Relaxed crystal structures

SrGa4 (I4/mmm), relaxed in PBE:
{"group": "I4/mmm", "cell": {"a": 4.509, "c": 10.726}, "sites": [["Sr", "2a", 0, 0, 0], ["Ga", "4d", 0, 0.5, 0.25], ["Ga", "4e", 0, 0, 0.3816]]}

KRh2P2 (I4/mmm), relaxed in PBE:
{"group": "I4/mmm", "cell": {"a": 3.93, "c": 13.246}, "sites": [["K", "2a", 0, 0, 0], ["Rh", "4d", 0, 0.5, 0.25], ["P", "4e", 0, 0, 0.3464]]}
